Relaxed structures: amorphous Al56Si30Ti14 oxide

A learned potential made each cell by melting and quenching, and DFT then relaxed it at 0 K.

A cell of the glass, with its volume free (Al20O62Si11Ti5), relaxed in r2SCAN+rVV10:
98
Lattice="10.5444 0 0 0 10.5444 0 0 0 10.5444" pbc="T T T"
O 0.339 8.237 0.05
Al 7.797 0.243 0.059
O 7.012 2.943 0.135
O 4.28 10.524 0.093
Al 5.295 6.022 0.185
O 4.079 7.269 0.322
Ti 2.421 7.737 0.267
O 9.632 3.058 0.542
O 6.855 9.312 0.491
O 2.173 1.322 0.586
O 10.265 5.904 0.653
Al 0.279 4.308 0.765
Si 8.194 2.914 1.223
O 8.374 7.405 1.215
Si 10.004 7.381 1.185
Si 3.173 0.259 1.283
O 5.973 5.063 1.48
O 7.883 1.234 1.625
O 2.38 9.359 1.581
Si 7.226 8.367 1.766
O 3.53 4.265 1.875
O 2.141 6.913 1.986
O 0.864 4.413 2.438
O 5.897 7.711 2.361
Si 5.009 4.277 2.503
O 8.214 3.669 2.638
Al 2.384 5.307 2.63
O 10.449 8.029 2.608
O 3.797 0.664 2.706
O 7.915 9.403 2.801
Al 1.538 8.509 2.947
Si 8.078 0.414 3.067
O 5.511 2.933 3.208
O 9.523 0.736 3.608
O 4.848 5.347 3.774
Al 5.68 6.923 3.881
O 1.484 10.43 4.02
O 6.857 0.782 4.079
Al 8.248 4.564 4.086
O 7.481 6.203 4.118
Al 0.758 4.076 4.154
Al 3.18 0.462 4.308
O 0.848 2.408 4.295
O 2.302 4.972 4.448
O 2.37 8.08 4.39
Si 0.316 0.934 4.495
Al 6.088 2.399 4.741
O 9.828 4.836 4.863
O 6.549 8.33 4.936
O 4.31 9.698 5.138
O 7.351 3.602 5.305
O 4.473 6.979 5.323
Al 3.814 5.181 5.416
Si 7.65 7.218 5.422
Al 6.214 10.103 5.361
O 3.284 1.696 5.532
Si 3.492 8.28 5.48
O 9.04 7.811 5.874
O 4.92 3.866 6.034
O 10.455 0.76 6.054
O 5.761 1.242 6.128
O 6.984 6.206 6.55
O 7.557 10.177 6.549
Al 6.487 4.456 6.625
Ti 10.182 5.277 6.794
O 0.863 6.578 6.901
O 2.907 8.164 6.993
O 0.317 3.617 7.116
Ti 4.058 1.965 7.152
O 3.187 5.446 7.172
Al 8.783 9.032 7.153
Ti 10.228 1.917 7.445
Al 6.983 1.071 7.625
Si 2.298 6.781 7.578
O 8.491 2.014 7.695
O 3.583 0.452 8.005
O 10.198 9.494 8.035
O 9.141 5.644 8.109
O 5.684 2.24 8.285
O 6.821 4.594 8.321
O 7.831 8.084 8.267
O 2.999 2.955 8.415
Al 7.519 6.298 8.419
O 4.97 8.898 8.647
O 0.712 1.286 8.878
Al 2.955 4.668 9.028
O 7.052 0.053 9.06
O 2.29 6.448 9.184
Si 3.85 9.899 9.168
Al 6.549 8.708 9.327
Al 5.977 3.53 9.422
O 2.369 9.235 9.501
Ti 0.325 9.908 9.585
Al 1.906 2.28 9.713
O 4.594 4.658 9.754
O 6.473 6.851 9.76
O 1.596 3.983 10.141
O 9.493 10.487 10.523

A cell of the glass, with its volume free (Al22O65Si11Ti5), relaxed in r2SCAN+rVV10:
103
Lattice="10.6656 0 0 0 10.6656 0 0 0 10.6656" pbc="T T T"
Si 1.444 6.932 0.011
O 7.323 4.291 0.101
O 0.552 0.368 0.292
O 2.544 5.757 0.479
O 9.765 9.151 0.705
O 5.897 6.712 0.908
O 5.66 9.583 1.144
O 8.02 1.561 1.211
O 0.34 6.842 1.155
Ti 5.795 1.169 1.445
Si 9.768 7.776 1.594
O 4.041 1.132 1.749
Al 7.455 3.891 1.807
O 8.529 6.829 1.774
O 3.966 4.482 2.045
Al 0.396 10.163 1.992
O 6.078 2.822 2.099
Si 2.794 5.585 2.186
Al 6.9 6.713 2.336
O 2.989 7.112 2.58
Al 8.918 1.695 2.739
Si 5.654 9.356 2.746
O 8.831 3.489 2.828
O 10.494 0.945 2.85
O 1.587 4.902 2.949
O 6.762 5.076 2.945
O 10.306 8.553 2.923
O 1.945 9.943 2.867
O 6.238 0.187 3.19
O 6.542 8.145 3.201
Ti 3.328 0.613 3.389
Ti 5.073 4.066 3.448
O 4.18 9.36 3.352
Al 2.679 8.396 3.709
O 2.154 1.786 3.863
O 8.444 1.163 4.294
Al 0.514 1.578 4.429
O 4.797 2.541 4.356
Al 9.15 4.201 4.46
Al 0.99 4.737 4.532
O 4.509 5.348 4.512
O 10.115 5.766 4.498
Al 10.247 7.615 4.515
O 0.004 3.261 4.697
Al 7.014 0.431 4.815
O 1.244 8.1 4.835
O 8.794 8.338 5.035
O 4.074 0.334 5.22
O 6.576 6.844 5.411
O 3.544 7.904 5.352
Al 4.867 6.668 5.573
O 6.498 9.585 5.609
O 8.145 3.777 5.801
Si 7.402 8.169 5.786
O 0.577 0.693 5.919
O 2.043 4.895 5.879
Al 4.742 1.846 6.02
O 6.586 1.665 6.107
Al 1.949 7.976 6.486
Ti 4.429 9.7 6.502
Si 7.857 2.522 6.758
O 3.836 3.017 6.876
Si 3.058 4.386 7.001
O 0.395 7.179 7
O 9.079 1.49 7.076
O 4.233 5.635 7.122
O 5.091 7.983 7.193
O 2.674 9.568 7.204
O 7.793 8.091 7.346
Si 10.572 0.862 7.356
O 4.884 0.486 7.546
Si 4.228 6.973 8.106
O 9.86 4.899 8.176
O 2.701 7.441 8.157
O 7.442 3.056 8.278
Si 10.469 6.458 8.279
O 0.043 10.184 8.299
O 0.668 1.971 8.383
O 2.219 4.34 8.416
Si 7.812 7.488 8.805
O 7.272 5.909 8.941
Al 2.716 9.282 9.049
Al 0.408 3.66 9.052
Al 8.294 4.418 9.148
O 9.418 7.374 9.125
Al 4.682 0.394 9.294
O 2.9 0.481 9.493
O 0.854 6.075 9.45
O 4.851 6.784 9.538
O 4.466 9.296 9.526
O 8.593 0.374 9.565
O 7.133 8.448 9.847
O 9.452 3.161 9.877
Al 10.04 10.106 9.927
Al 1.532 1.427 9.963
Ti 7.95 1.872 10.026
O 4.657 4.195 9.96
Al 2.975 4.262 10.094
O 5.941 1.255 10.208
Al 5.865 5.413 10.272
O 1.819 8.458 10.348
O 1.626 3.131 10.435
Al 5.562 8.254 10.559

A cell of the glass, with its volume free (Al20O62Si11Ti5), relaxed in r2SCAN+rVV10:
98
Lattice="10.8235 0 0 0 10.8235 0 0 0 10.8235" pbc="T T T"
Al 5.533 2.594 0.02
O 5.952 4.322 0
Al 2.838 6.537 0.002
Si 3.605 0.41 0.118
Al 10.475 3.597 0.055
Si 9.077 10.511 0.096
O 2.081 0.115 0.286
O 3.863 2.038 0.397
O 1.091 2.637 0.355
O 2.831 4.863 0.446
O 7.867 6.503 0.437
O 8.976 8.909 0.385
O 4.556 10.026 0.75
O 6.49 1.653 1.041
Al 2.616 3.29 1.029
Al 6.475 5.582 1.164
Al 9.26 5.553 1.391
O 8.814 0.459 1.491
O 9.673 3.731 1.63
O 2.608 7.267 1.676
O 5.105 6.388 1.761
Si 7.439 1.021 2.159
O 10.494 6.375 2.342
O 7.7 5.15 2.371
Al 4.856 10.148 2.466
Si 4 7.185 2.597
O 2.874 3.116 2.73
O 6.595 10.494 2.724
O 4.067 0.746 2.876
O 4.646 8.579 3.11
Al 9.164 3.17 3.24
O 7.861 2.052 3.29
Ti 1.214 6.554 3.265
O 7.671 7.657 3.554
Si 3.377 1.93 3.69
O 3.322 6.416 3.868
Ti 7.084 9.229 4.122
Ti 7.784 5.904 4.169
O 10.553 2.583 4.286
O 1.163 7.877 4.318
O 2.081 1.229 4.379
O 9.063 4.512 4.406
O 8.473 10.124 4.625
O 6.22 5.401 4.686
O 4.46 2.473 4.82
O 0.647 5.494 4.942
Si 0.709 1.536 5.116
Al 10.48 4.098 5.457
O 5.896 9.323 5.526
Al 3.47 6.281 5.599
O 0.033 0.25 5.728
O 3.242 4.588 5.811
Al 9.693 9.839 5.811
O 10.137 8.18 5.927
Al 0.632 7.011 5.958
Si 4.307 3.466 6.08
O 7.921 6.583 6.204
O 1.053 2.663 6.284
Al 6.325 5.829 6.449
O 4.859 6.827 6.474
O 5.663 4.049 6.816
O 2.225 6.832 6.76
Si 5.175 9.872 6.841
O 3.887 10.807 6.799
O 9.687 3.937 6.982
Al 9.059 7.507 7.226
O 3.534 2.55 7.282
O 8.666 9.496 7.327
O 6.135 0.288 7.533
O 8.658 1.612 7.508
O 10.568 6.457 7.534
Si 1.887 2.731 7.695
Ti 7.889 0.136 8.101
Al 4.504 1.162 8.066
Si 9.036 3.083 8.141
O 5.119 8.792 8.078
Al 2.254 5.712 8.195
O 1.525 4.156 8.287
O 6.361 6.105 8.347
Al 4.777 7.012 8.33
O 3.932 5.457 8.626
O 1.709 1.488 8.669
O 7.675 3.833 8.66
Ti 5.971 4.341 8.803
O 5.357 2.463 9.084
O 8.985 7.428 9.106
Al 10.575 6.428 9.289
O 4.252 0.058 9.467
O 9.91 2.786 9.467
O 1.502 6.643 9.571
O 7.863 0.099 9.88
Al 4.976 9.151 9.928
O 4.042 7.624 9.978
O 10.418 0.084 10.195
Al 0.96 1.107 10.201
O 6.603 8.532 10.152
Si 8.021 7.879 10.391
O 10.154 5.325 10.59
